Relaxed point defects in Mg4Te3S (Pmm2)

Each is one defect in a periodic cell, named by the atoms that it adds and removes. Nearby atoms may have rearranged, and its site needn't be the most stable one. Unless it was free, the lattice is the bulk crystal's, which may come from another functional.

P in place of one S atom (Mg48PS11Te36, charge -1), relaxed in r2SCAN+rVV10:
96
Lattice="0 8.8913 -12.3415 0 -8.8913 -12.3415 -13.2403 8.8913 0" pbc="T T T"
S -6.631 4.446 -23.094
Mg -6.621 2.432 -21.655
Mg -2.179 2.451 -21.652
Mg -11.035 6.453 -21.656
Mg -6.624 6.46 -21.655
Te -0.003 -2.36 -19.982
Te -0.005 2.332 -19.955
Te -4.409 2.353 -20
Te -8.827 6.534 -19.982
Mg -4.412 -0.001 -18.565
Mg -0.004 -0.007 -18.534
Mg -8.823 8.887 -18.534
Mg -8.825 4.446 -18.15
Mg -4.405 4.445 -18.17
Mg -0.001 4.445 -18.166
Mg -0.002 -4.446 -18.148
Te -6.601 0 -16.885
Te -2.223 -0.001 -16.882
S -11.033 4.446 -16.92
S -6.606 4.446 -16.934
S -2.209 4.445 -16.916
Te -11.034 8.882 -16.87
Te -6.601 8.891 -16.886
Mg -2.218 -2.433 -15.493
Mg -11.034 2.444 -15.459
Mg -6.611 2.433 -15.494
Mg -2.201 2.431 -15.483
Mg -11.033 6.449 -15.46
Mg -6.61 6.459 -15.494
Mg -2.201 6.459 -15.483
Mg -11.034 11.322 -15.484
Te -0.028 -6.539 -13.848
Te -4.424 -2.354 -13.818
Te -0.027 -2.351 -13.85
Te -8.8 2.352 -13.847
Te -4.404 2.352 -13.819
Te -8.8 6.543 -13.848
Te -4.404 6.537 -13.818
Te -13.239 11.234 -13.814
Te -8.829 11.238 -13.815
Te -13.238 15.439 -13.814
Mg -13.219 0.025 -12.375
Mg -8.846 0.025 -12.374
Mg -4.415 -0.001 -12.373
Mg -13.218 8.866 -12.375
Mg -8.847 8.87 -12.374
Mg -4.415 8.89 -12.373
Mg -4.421 -4.447 -11.987
Mg -13.203 4.447 -11.964
Mg -8.865 4.448 -11.963
Mg -4.407 4.444 -11.986
Mg -13.235 13.337 -11.998
Mg -8.833 13.339 -11.998
S -2.232 -4.446 -10.762
P -11.034 4.444 -10.787
S -6.595 4.446 -10.761
S -2.196 4.446 -10.752
S -11.034 13.336 -10.755
Te -11.033 -0.022 -10.688
Te -6.625 0.005 -10.707
Te -2.2 -0.003 -10.712
Te -11.033 8.909 -10.687
Te -6.625 8.887 -10.708
Te -2.201 8.898 -10.712
Mg -2.18 -2.449 -9.312
Mg -2.204 2.432 -9.314
Mg -11.035 2.493 -9.33
Mg -6.648 2.451 -9.309
Mg -11.035 6.394 -9.327
Mg -6.648 6.441 -9.309
Mg -2.205 6.462 -9.315
Mg -11.034 11.327 -9.316
Te -4.41 -2.357 -7.66
Te -4.417 2.354 -7.659
Te -4.418 6.535 -7.658
Te -0.008 -2.333 -7.612
Te -8.823 2.334 -7.614
Te -0.001 2.359 -7.64
Te -8.822 6.559 -7.613
Te -8.825 11.251 -7.642
Mg -4.411 -0.002 -6.225
Mg -0.004 0.006 -6.192
Mg -8.823 8.898 -6.192
Mg -8.827 4.446 -5.825
Mg -4.422 4.444 -5.829
S -11.034 4.445 -4.573
S -6.618 4.445 -4.576
S -2.222 4.445 -4.591
Te -2.223 -0.001 -4.54
Te -11.033 8.902 -4.527
Mg -2.217 2.433 -3.151
Mg -6.627 2.431 -3.144
Mg -11.033 6.461 -3.143
Mg -6.626 6.46 -3.144
Te -4.425 2.351 -1.477
Te -8.827 6.549 -1.475

P in place of one S atom (Mg48PS11Te36, atomic moments summing to 0.5 μB), relaxed in r2SCAN+rVV10:
96
Lattice="0 8.8913 -12.3415 0 -8.8913 -12.3415 -13.2403 8.8913 0" pbc="T T T"
S -6.651 4.445 -23.089
Mg -6.633 6.455 -21.651
Mg -6.631 2.437 -21.649
Mg -2.228 2.422 -21.638
Mg -11.034 6.422 -21.642
Te -4.429 2.346 -19.973
Te -13.235 6.532 -19.98
Te -8.832 6.536 -19.982
Te -13.224 11.224 -20.018
Mg -8.836 8.895 -18.553
Mg -4.412 -0.001 -18.532
Mg -13.236 8.889 -18.547
Mg -4.421 4.446 -18.158
Mg -13.231 13.334 -18.196
Mg -13.236 4.444 -18.146
Mg -8.831 4.449 -18.147
S -2.2 4.443 -16.952
Te -6.626 -0.002 -16.876
Te -2.2 -0.002 -16.871
S -11.034 4.447 -16.906
S -6.623 4.448 -16.918
Te -11.034 8.882 -16.869
Te -6.631 8.896 -16.88
Mg -2.196 -2.439 -15.472
Mg -11.036 2.444 -15.457
Mg -6.626 2.437 -15.482
Mg -2.206 2.443 -15.5
Mg -11.032 6.45 -15.455
Mg -2.208 6.445 -15.502
Mg -6.627 6.458 -15.48
Mg -11.033 11.33 -15.498
Te -0.006 -6.524 -13.789
Te -4.417 -2.353 -13.825
Te -0.001 -2.372 -13.786
Te -4.409 2.349 -13.829
Te -8.821 2.37 -13.801
Te -0.005 2.361 -13.841
Te -8.819 6.522 -13.793
Te -4.409 6.539 -13.828
Te -0.005 6.523 -13.844
Te -8.822 11.253 -13.838
Mg -8.805 -0.008 -12.406
Mg -4.415 0 -12.378
Mg -0.016 0.01 -12.399
Mg -8.809 8.901 -12.4
Mg -4.417 8.89 -12.378
Mg -4.465 -4.448 -11.999
Mg -4.361 4.444 -12.001
Mg -13.229 13.335 -12.004
Mg -8.838 13.339 -12.005
Mg -0.108 -4.451 -11.902
Mg -8.716 4.443 -11.912
Te -11.032 -0.113 -10.773
P -11.027 4.451 -10.762
Te -11.032 9.003 -10.76
S -11.033 13.337 -10.766
S -2.304 -4.448 -10.714
Te -6.621 -0.003 -10.705
Te -2.207 0.003 -10.709
S -6.521 4.448 -10.718
S -2.176 4.444 -10.748
Te -6.622 8.895 -10.703
Te -2.208 8.886 -10.71
Mg -11.037 2.29 -9.411
Mg -11.036 6.598 -9.399
Mg -2.228 -2.425 -9.296
Mg -6.601 2.427 -9.3
Mg -2.197 2.435 -9.309
Mg -6.602 6.466 -9.296
Mg -2.196 6.454 -9.309
Mg -11.034 11.362 -9.298
Te -8.846 2.339 -7.681
Te -13.227 6.554 -7.671
Te -8.842 6.559 -7.671
Te -4.432 -2.348 -7.634
Te -4.4 2.347 -7.635
Te -4.397 6.544 -7.633
Te -13.237 11.248 -7.637
Te -8.832 11.252 -7.637
Mg -4.415 0 -6.193
Mg -13.236 8.89 -6.205
Mg -8.833 8.895 -6.206
Mg -8.836 4.446 -5.856
Mg -4.405 4.446 -5.816
S -11.033 4.445 -4.602
S -6.628 4.446 -4.611
S -2.203 4.445 -4.573
Te -2.203 -0.002 -4.532
Te -11.034 8.903 -4.527
Mg -6.622 2.445 -3.159
Mg -6.618 6.447 -3.159
Mg -11.034 6.453 -3.16
Mg -2.201 2.436 -3.134
Te -4.421 2.349 -1.485
Te -8.822 6.531 -1.502
Mg -0.021 -0.016 -0.064

Bi in place of one Te atom (BiMg24S6Te17, charge +1), loosely relaxed in r2SCAN+rVV10:
48
Lattice="0 8.8913 -6.1707 0 8.8913 6.1707 13.2403 0 0" pbc="T T T"
Mg 9.322 8.883 -6.126
Te 6.963 8.89 -4.567
Bi 1.498 8.893 -4.521
Te 11.604 8.89 -4.386
Mg 2.053 6.431 -3.06
Mg 6.579 6.486 -3.145
Mg 6.577 11.293 -3.146
Mg 2.057 11.354 -3.063
Mg 11.023 6.446 -2.978
Mg 11.018 11.33 -2.982
Te 13.133 2.544 -1.635
Te 13.129 15.248 -1.62
Te 8.759 2.277 -1.453
Te 4.353 6.586 -1.495
Te 4.353 11.202 -1.496
Te 8.757 15.493 -1.456
Te 4.339 2.295 -1.395
Te 8.745 6.549 -1.41
Te 8.743 11.221 -1.414
Te 4.33 15.497 -1.386
Te 13.179 6.489 -1.27
Te 13.178 11.295 -1.285
Mg 4.326 8.894 0.031
Mg 13.159 8.895 0.043
Mg 8.705 8.885 0.075
Mg 8.772 4.394 0.35
Mg 4.374 4.457 0.337
Mg 4.374 13.331 0.338
Mg 8.774 13.378 0.346
Mg 13.194 4.37 0.484
Mg 13.193 13.407 0.482
S 10.937 4.331 1.613
S 2.201 4.42 1.606
S 6.57 4.404 1.582
S 2.2 13.368 1.604
S 6.573 13.378 1.578
S 10.937 13.447 1.613
Te 2.129 8.893 1.711
Te 10.936 8.89 1.685
Te 6.495 8.887 1.804
Mg 10.897 6.396 2.947
Mg 10.894 11.382 2.945
Mg 2.189 6.424 3.009
Mg 2.197 11.364 3.004
Mg 6.505 6.334 3.059
Mg 6.514 11.445 3.052
Mg 0.28 8.898 5.334
Mg 5.791 8.894 5.261

Bi in place of one Te atom (BiMg24S6Te17, charge +3), loosely relaxed in r2SCAN+rVV10:
48
Lattice="0 8.8913 -6.1707 0 8.8913 6.1707 13.2403 0 0" pbc="T T T"
Mg 8.821 8.924 -5.665
Te 6.349 8.926 -4.562
Te 11.292 8.932 -4.559
Mg 2.201 11.178 -3.511
Mg 6.636 6.499 -3.156
Mg 11.022 6.502 -3.156
Mg 6.619 11.301 -3.058
Mg 11.026 11.306 -3.055
Mg 2.211 5.93 -2.712
Te 0.107 11.241 -1.576
Te 4.297 11.233 -1.578
Te 4.494 6.579 -1.41
Te 8.829 6.63 -1.439
Te 13.169 6.582 -1.413
Te 8.821 11.182 -1.365
Te 4.392 15.473 -1.366
Te 8.826 2.258 -1.325
Te 0.082 2.405 -1.32
Te 4.326 2.412 -1.318
Te 0.021 15.486 -1.349
Te 8.831 15.614 -1.311
Bi 2.202 0.604 -0.081
Mg 0.009 8.978 -0.013
Mg 4.409 8.974 -0.01
Mg 8.829 8.888 0.211
Mg 0.002 13.28 0.339
Mg 4.411 13.275 0.333
Mg 8.826 13.359 0.347
Mg 8.83 4.512 0.362
Mg 4.452 4.579 0.525
Mg 13.203 4.577 0.517
S 6.676 4.41 1.648
S 10.984 4.414 1.649
S 2.205 4.533 1.596
Te 2.207 8.834 1.638
S 2.208 13.278 1.607
S 6.613 13.365 1.593
S 11.038 13.366 1.595
Te 6.539 8.887 1.89
Te 11.121 8.888 1.888
Mg 2.206 11.227 2.924
Mg 6.718 11.437 3.018
Mg 10.931 11.436 3.017
Mg 2.201 6.465 3.092
Mg 6.631 6.287 3.157
Mg 11.032 6.291 3.158
Mg 5.895 8.897 5.01
Mg 11.738 8.901 5.016

Bi in place of one Te atom (BiMg24S6Te17, charge +2, atomic moments summing to 0.6 μB), loosely relaxed in r2SCAN+rVV10:
48
Lattice="0 8.8913 -6.1707 0 8.8913 6.1707 13.2403 0 0" pbc="T T T"
Mg 8.598 8.891 -5.943
Bi 1.674 9.518 -5.292
Te 11.055 8.896 -4.62
Te 6.316 8.904 -4.49
Mg 6.677 6.448 -3.163
Mg 11.035 6.498 -3.188
Mg 11.041 11.28 -3.155
Mg 2.057 11.549 -3.16
Mg 6.612 11.35 -3.103
Mg 2.301 5.872 -2.721
Te 4.321 11.265 -1.564
Te 4.527 2.5 -1.479
Te 8.88 6.585 -1.471
Te 13.237 6.591 -1.502
Te 8.85 11.218 -1.47
Te 4.504 15.362 -1.488
Te 8.984 2.257 -1.406
Te 4.534 6.589 -1.423
Te 13.191 11.268 -1.415
Te 0.061 15.516 -1.419
Te 8.971 15.543 -1.414
Te 0.237 2.217 -1.275
Mg 4.515 8.979 -0.058
Mg 0.096 8.925 0.019
Mg 8.897 8.905 0.052
Mg 8.869 4.465 0.328
Mg 8.88 13.342 0.313
Mg 0.032 4.522 0.382
Mg 4.494 13.286 0.354
Mg 0.041 13.388 0.362
Mg 4.509 4.528 0.46
S 11.073 4.371 1.545
S 6.728 4.466 1.631
S 2.232 4.616 1.551
Te 2.319 8.872 1.613
S 2.253 13.256 1.591
S 6.708 13.331 1.581
S 11.089 13.361 1.593
Te 6.677 8.922 1.672
Te 11.156 8.846 1.811
Mg 2.358 11.223 2.982
Mg 6.763 11.345 3.043
Mg 11.045 11.392 2.96
Mg 11.157 6.225 3.069
Mg 2.263 6.526 3.072
Mg 6.744 6.486 3.053
Mg 11.577 8.831 4.962
Mg 4.353 8.907 5.866

Bi in place of one Te atom (BiMg48S12Te35, charge -1), relaxed in r2SCAN+rVV10:
96
Lattice="0 8.8913 -12.3415 0 -8.8913 -12.3415 -13.2403 8.8913 0" pbc="T T T"
S -6.626 4.455 -23.099
Mg -6.623 2.443 -21.66
Mg -2.182 2.417 -21.66
Mg -11.034 6.468 -21.674
Mg -6.646 6.477 -21.66
Te -0.01 -2.381 -19.961
Te -4.411 2.351 -20.004
Te -0.007 2.382 -19.959
Te -8.819 6.509 -19.958
Mg -4.402 -0.002 -18.562
Mg -13.229 8.891 -18.582
Mg -8.841 8.892 -18.583
Mg -4.414 4.446 -18.181
Mg -0.01 -4.45 -18.144
Mg -8.819 4.439 -18.144
Mg -0.01 4.452 -18.144
Te -6.606 0 -16.895
Te -2.197 0 -16.889
S -11.035 4.441 -16.92
S -6.602 4.447 -16.928
S -2.227 4.445 -16.927
Te -11.035 8.892 -16.885
Te -6.632 8.892 -16.893
Mg -2.201 -2.434 -15.49
Mg -11.035 2.437 -15.469
Mg -6.608 2.438 -15.494
Mg -2.201 2.435 -15.49
Mg -11.035 6.457 -15.49
Mg -6.627 6.458 -15.492
Mg -2.222 6.453 -15.493
Mg -11.034 11.327 -15.49
Te -0.027 -6.533 -13.851
Te -8.803 2.358 -13.851
Te -0.026 6.536 -13.851
Te -4.402 -2.354 -13.821
Te 0.001 -2.356 -13.819
Te -4.402 2.352 -13.823
Te 0.001 2.358 -13.819
Te -8.829 6.538 -13.822
Te -4.428 6.537 -13.821
Te -8.829 11.25 -13.82
Mg -13.183 0.002 -12.352
Mg -4.401 0 -12.378
Mg -13.235 8.892 -12.39
Mg -8.834 8.893 -12.389
Mg -4.431 8.891 -12.377
Mg -8.891 0.003 -12.348
Mg -4.414 -4.447 -11.99
Mg -13.226 4.421 -11.996
Mg -8.842 4.422 -11.998
Mg -4.414 4.445 -11.99
Mg -13.226 13.364 -11.998
Mg -8.842 13.365 -11.997
S -2.202 -4.454 -10.757
S -6.626 4.438 -10.757
S -2.202 4.454 -10.758
Te -6.594 0.003 -10.73
Te -2.188 0.002 -10.712
S -11.034 4.48 -10.749
Te -11.036 8.89 -10.715
Te -6.641 8.892 -10.708
Te -2.237 8.892 -10.731
S -11.035 13.303 -10.749
Bi -11.039 -0.001 -10.649
Mg -2.204 -2.441 -9.32
Mg -11.033 2.423 -9.333
Mg -6.645 2.418 -9.317
Mg -2.202 2.443 -9.319
Mg -6.626 6.45 -9.319
Mg -11.035 6.465 -9.309
Mg -2.183 6.476 -9.321
Mg -11.035 11.316 -9.311
Te -4.417 -2.352 -7.664
Te -4.415 2.351 -7.663
Te -4.411 6.538 -7.666
Te -0.004 -2.348 -7.643
Te -0.002 2.349 -7.642
Te -8.819 2.385 -7.616
Te -8.826 6.546 -7.643
Te -8.824 11.243 -7.647
Mg -4.423 -0.001 -6.219
Mg -0.002 0 -6.204
Mg -8.827 8.895 -6.205
Mg -4.415 4.446 -5.839
Mg -8.819 4.455 -5.802
S -6.602 4.446 -4.586
S -2.227 4.448 -4.586
S -11.035 4.453 -4.577
Te -2.221 0.001 -4.549
Te -11.034 8.893 -4.539
Mg -6.628 2.435 -3.151
Mg -2.223 2.44 -3.151
Mg -6.608 6.454 -3.151
Mg -11.034 6.457 -3.127
Te -4.43 2.352 -1.48
Te -8.802 6.538 -1.508

Bi in place of one Te atom (BiMg48S12Te35, atomic moments summing to 0.6 μB), relaxed in r2SCAN+rVV10:
96
Lattice="0 8.8913 -12.3415 0 -8.8913 -12.3415 -13.2403 8.8913 0" pbc="T T T"
S -6.626 4.446 -23.111
Mg -6.62 2.438 -21.669
Mg -2.186 2.433 -21.677
Mg -6.646 6.462 -21.679
Mg -11.037 6.34 -21.591
Te -0.027 -2.376 -19.958
Te -4.405 2.343 -20.02
Te -0.025 2.38 -19.959
Te -8.805 6.514 -19.958
Mg -4.411 -0.001 -18.565
Mg -13.239 8.893 -18.554
Mg -8.831 8.893 -18.555
Mg -4.415 4.447 -18.195
Mg -0.022 -4.457 -18.149
Mg -8.808 4.433 -18.149
Mg -0.022 4.459 -18.149
S -11.035 4.458 -16.956
Te -6.618 0 -16.892
Te -2.213 0 -16.886
S -6.597 4.445 -16.926
S -2.232 4.448 -16.926
Te -11.035 8.893 -16.886
Te -6.615 8.892 -16.89
Mg -2.218 -2.433 -15.489
Mg -6.611 2.433 -15.497
Mg -2.217 2.435 -15.489
Mg -11.034 2.451 -15.528
Mg -11.037 6.457 -15.499
Mg -6.611 6.459 -15.489
Mg -2.218 6.458 -15.496
Mg -11.035 11.328 -15.497
Te -13.235 2.388 -13.861
Te -8.835 2.385 -13.862
Te -13.233 15.399 -13.86
Te -4.422 -2.348 -13.816
Te -0.006 -2.346 -13.832
Te -4.422 2.347 -13.818
Te -0.005 2.351 -13.83
Te -8.827 6.543 -13.834
Te -4.407 6.543 -13.816
Te -8.826 11.243 -13.829
Mg -8.976 -0.002 -12.524
Mg -4.491 0 -12.37
Mg -0.023 0.002 -12.387
Mg -8.807 8.892 -12.387
Mg -4.338 8.891 -12.369
Mg -4.416 -4.446 -12
Mg -4.415 4.445 -12.001
Mg -13.234 4.458 -11.999
Mg -8.837 4.456 -11.999
Mg -13.234 13.329 -11.997
Mg -8.837 13.331 -11.997
S -2.205 -4.445 -10.771
Te -6.776 0.001 -10.76
S -6.626 4.446 -10.77
S -2.205 4.446 -10.77
S -11.036 4.506 -10.758
Te -2.051 8.895 -10.759
S -11.036 13.278 -10.757
Te -2.251 0 -10.726
Te -11.036 8.893 -10.737
Te -6.578 8.892 -10.726
Bi -11.032 0 -10.493
Mg -2.208 -2.437 -9.328
Mg -6.644 2.43 -9.338
Mg -2.21 2.437 -9.328
Mg -11.036 2.552 -9.252
Mg -11.036 6.495 -9.311
Mg -6.623 6.455 -9.329
Mg -2.185 6.463 -9.338
Mg -11.036 11.29 -9.309
Te -0.007 -2.351 -7.653
Te -4.425 -2.345 -7.683
Te -4.426 2.344 -7.679
Te -0.008 2.353 -7.652
Te -8.825 6.541 -7.654
Te -4.405 6.547 -7.684
Te -8.823 11.245 -7.654
Te -8.802 2.38 -7.617
Mg -4.416 -0.001 -6.224
Mg -0.009 0.001 -6.217
Mg -8.821 8.892 -6.218
Mg -4.415 4.447 -5.854
Mg -8.809 4.459 -5.808
S -11.035 4.433 -4.614
S -6.598 4.446 -4.585
S -2.233 4.445 -4.585
Te -11.035 8.89 -4.554
Te -2.211 0.001 -4.547
Mg -2.22 2.434 -3.155
Mg -11.036 6.44 -3.186
Mg -6.609 6.458 -3.157
Mg -6.613 2.434 -3.147
Te -4.408 2.347 -1.475
Te -8.835 6.504 -1.525
Mg -13.098 8.894 -0.182

Ge in place of one S atom (GeMg24S5Te18), relaxed in r2SCAN+rVV10:
48
Lattice="0 8.8913 -6.1707 0 8.8913 6.1707 13.2403 0 0" pbc="T T T"
Te 2.187 10.158 -4.799
Te 6.577 8.987 -4.564
Te 11.055 9.006 -4.562
Mg 6.655 6.51 -3.214
Mg 11.002 6.523 -3.221
Mg 6.601 11.354 -3.082
Mg 11.069 11.375 -3.083
Mg 2.224 11.767 -2.603
Mg 2.21 4.765 -1.927
Te 4.394 6.537 -1.677
Te 0.036 6.563 -1.701
Te 8.822 2.413 -1.505
Te 8.831 6.565 -1.522
Te 8.834 11.232 -1.456
Te 8.821 15.521 -1.465
Te 0.062 15.517 -1.304
Te 4.335 15.497 -1.311
Te 4.518 11.273 -1.235
Te 13.156 11.298 -1.241
Mg 4.38 0.233 -0.074
Mg 13.236 0.257 -0.085
Mg 4.439 8.758 -0.076
Mg 13.224 8.778 -0.093
Mg 8.816 0.091 -0.027
Mg 8.829 8.863 -0.036
Mg 4.707 4.463 0.205
Mg 12.959 4.501 0.199
Mg 8.825 13.395 0.271
Mg 8.832 4.507 0.354
Mg 0.014 13.423 0.565
Mg 4.401 13.408 0.561
Ge 2.211 4.106 1.092
Te 2.204 8.447 1.526
S 10.953 13.406 1.549
Te 6.624 8.813 1.621
Te 11.039 8.825 1.611
S 6.698 13.397 1.554
S 6.706 4.473 1.658
S 10.96 4.492 1.654
S 2.209 13.15 1.742
Mg 2.199 10.9 2.713
Mg 6.722 11.322 2.859
Mg 10.922 11.331 2.853
Mg 2.19 6.099 3.099
Mg 6.55 6.464 3.142
Mg 11.094 6.482 3.141
Te 4.447 11.295 4.375
Te 13.195 11.324 4.371

Ge in place of one S atom (GeMg24S5Te18, charge +2), loosely relaxed in r2SCAN+rVV10:
48
Lattice="0 8.8913 -6.1707 0 8.8913 6.1707 13.2403 0 0" pbc="T T T"
Mg 13.156 8.858 -6.099
Te 2.197 8.65 -4.548
Te 6.611 8.92 -4.495
Te 10.959 8.882 -4.453
Mg 6.488 6.506 -3.214
Mg 2.135 6.23 -3.078
Mg 10.92 6.426 -3.112
Mg 6.705 11.31 -3.109
Mg 10.957 11.255 -3.014
Mg 2.205 10.785 -2.899
Te 13.208 11.239 -1.462
Te 4.464 11.26 -1.52
Te 4.462 15.416 -1.511
Te 13.198 15.443 -1.454
Te 13.126 2.324 -1.398
Te 8.664 2.429 -1.437
Te 8.66 6.461 -1.43
Te 13.138 6.558 -1.399
Te 4.37 2.359 -1.337
Te 4.37 6.507 -1.321
Te 8.797 11.226 -1.342
Te 8.789 15.45 -1.344
Ge 2.17 4.43 -0.801
Mg 6.039 4.433 -0.469
Mg 8.797 0.044 -0.001
Mg 8.807 8.847 -0.005
Mg 4.449 8.955 0.008
Mg 4.444 17.716 0.022
Mg 13.163 8.925 0.054
Mg 4.348 13.335 0.308
Mg 13.159 13.339 0.349
Mg 8.75 13.339 0.435
Mg 9.107 4.444 0.453
Mg 13.048 4.441 0.498
S 2.149 13.336 1.445
Te 2.199 9.138 1.608
S 6.495 13.335 1.622
S 10.983 13.34 1.615
S 6.995 4.442 1.715
Te 6.616 8.858 1.663
Te 10.97 8.897 1.709
S 11.063 4.446 1.838
Mg 6.49 11.268 2.949
Mg 10.919 11.355 3.046
Mg 6.697 6.47 3.056
Mg 2.128 11.546 3.088
Mg 10.952 6.529 3.156
Mg 2.201 7.036 3.299

Ge in place of one S atom (GeMg24S5Te18, charge +4), loosely relaxed in r2SCAN+rVV10:
48
Lattice="0 8.8913 -6.1707 0 8.8913 6.1707 13.2403 0 0" pbc="T T T"
Mg 12.99 8.864 -6.088
Te 2.115 8.927 -4.637
Te 6.54 9.002 -4.482
Te 10.85 8.874 -4.417
Mg 2.163 6.497 -3.366
Mg 6.754 6.545 -3.37
Mg 10.97 6.427 -3.118
Mg 6.651 11.384 -3.096
Mg 10.99 11.236 -3.001
Mg 2.161 10.699 -2.605
Te 13.208 2.247 -1.506
Te 4.326 2.547 -1.476
Te 4.414 6.505 -1.519
Te 0.093 6.56 -1.486
Te 8.671 2.447 -1.364
Te 8.722 6.411 -1.367
Te 8.781 11.234 -1.392
Te 4.478 11.263 -1.408
Te 8.752 15.421 -1.366
Te 4.474 15.478 -1.371
Te 13.132 11.203 -1.314
Te 13.112 15.401 -1.321
Mg 6.413 4.47 -0.792
Ge 2.884 4.617 -0.359
Mg 12.496 4.411 -0.078
Mg 4.404 0.075 0.019
Mg 4.45 8.927 0.044
Mg 8.762 8.869 -0.041
Mg 13.064 8.857 0.105
Mg 4.381 13.349 0.398
Mg 8.829 13.314 0.399
Mg 13.151 13.309 0.464
Mg 8.992 4.417 0.697
S 6.739 4.462 1.614
Te 2.171 8.872 1.574
S 2.171 13.328 1.56
S 6.59 13.33 1.625
Te 6.599 8.804 1.68
Te 10.881 8.83 1.721
S 10.979 13.304 1.689
S 11.086 4.424 1.827
Mg 6.652 11.242 2.855
Mg 2.085 11.302 2.869
Mg 10.909 11.274 3.039
Mg 6.627 6.426 3.079
Mg 10.951 6.497 3.183
Mg 2.147 7.075 3.591
Mg 8.715 8.893 6.163

Ge in place of one S atom (GeMg24S5Te18, charge +1, atomic moments summing to 0.4 μB), relaxed in r2SCAN+rVV10:
48
Lattice="0 8.8913 -6.1707 0 8.8913 6.1707 13.2403 0 0" pbc="T T T"
Te 2.176 8.574 -4.664
Te 11.108 8.824 -4.519
Te 6.683 9.019 -4.51
Mg 1.597 10.793 -3.251
Mg 6.634 6.517 -3.242
Mg 6.609 11.484 -3.223
Mg 2.182 6.287 -3.081
Mg 11.118 6.395 -3.08
Mg 10.849 11.228 -3.093
Te 4.06 11.665 -1.998
Te 0.112 15.277 -1.652
Te 4.444 6.676 -1.555
Te 0.011 2.219 -1.495
Te 8.818 2.348 -1.546
Te 8.835 6.563 -1.548
Te 4.414 2.508 -1.437
Te 8.669 11.278 -1.422
Te 8.871 15.478 -1.438
Te 4.6 15.653 -1.446
Te 0.062 6.322 -1.292
Te 12.976 11.087 -1.338
Mg 4.304 9.126 -0.326
Mg 8.766 8.889 -0.062
Mg 8.891 0.046 -0.018
Mg 4.48 0.18 0.032
Mg 13.115 8.725 0.059
Mg 8.965 4.456 0.238
Mg 4.858 4.661 0.292
Mg 0.007 13.304 0.315
Mg 4.364 13.491 0.258
Mg 8.824 13.382 0.376
Mg 13.167 4.147 0.494
Te 2.227 9.01 1.494
Te 6.457 9.04 1.461
S 2.208 13.282 1.533
S 6.554 13.379 1.518
S 11.005 4.331 1.646
S 6.904 4.613 1.598
S 11.067 13.333 1.581
Te 10.914 8.811 1.683
Ge 2.726 4.129 1.933
Mg 11.025 6.372 3.036
Mg 6.738 6.657 2.972
Mg 2.227 11.336 3.033
Mg 11.041 11.298 2.989
Mg 6.584 11.387 2.984
Mg 2.449 6.736 3.061
Mg 13.202 8.703 6.011

Ge in place of one S atom (GeMg24S5Te18, charge +3, atomic moments summing to 0.4 μB), loosely relaxed in r2SCAN+rVV10:
48
Lattice="0 8.8913 -6.1707 0 8.8913 6.1707 13.2403 0 0" pbc="T T T"
Mg 4.439 8.881 -6.121
Mg 13.059 8.862 -6.078
Te 2.154 8.784 -4.59
Te 6.596 8.953 -4.479
Te 10.882 8.905 -4.447
Mg 6.571 6.514 -3.279
Mg 2.155 6.379 -3.198
Mg 10.896 6.452 -3.115
Mg 6.688 11.336 -3.09
Mg 10.984 11.266 -3.019
Mg 2.19 10.688 -2.683
Te 13.19 2.267 -1.485
Te 13.189 6.629 -1.486
Te 4.377 2.407 -1.409
Te 8.652 2.454 -1.406
Te 8.654 6.442 -1.391
Te 4.379 6.465 -1.401
Te 4.49 11.229 -1.434
Te 8.807 11.239 -1.363
Te 13.165 11.245 -1.374
Te 4.487 15.443 -1.429
Te 8.798 15.434 -1.361
Te 13.161 15.429 -1.374
Ge 2.482 4.429 -0.715
Mg 6.22 4.441 -0.609
Mg 4.449 8.894 0.04
Mg 8.767 8.865 -0.024
Mg 12.795 4.45 0.101
Mg 13.067 8.921 0.094
Mg 4.363 13.335 0.352
Mg 8.792 13.336 0.419
Mg 13.158 13.339 0.43
Mg 9.068 4.442 0.565
S 2.167 13.338 1.515
Te 2.165 8.999 1.575
S 6.541 13.336 1.61
S 6.902 4.443 1.691
Te 6.605 8.825 1.685
Te 10.895 8.877 1.734
S 10.977 13.34 1.66
S 11.118 4.444 1.799
Mg 6.568 11.263 2.885
Mg 2.155 11.402 2.965
Mg 6.682 6.444 3.077
Mg 10.901 11.337 3.052
Mg 10.977 6.51 3.156
Mg 2.189 7.11 3.497
Mg 8.749 8.922 6.141
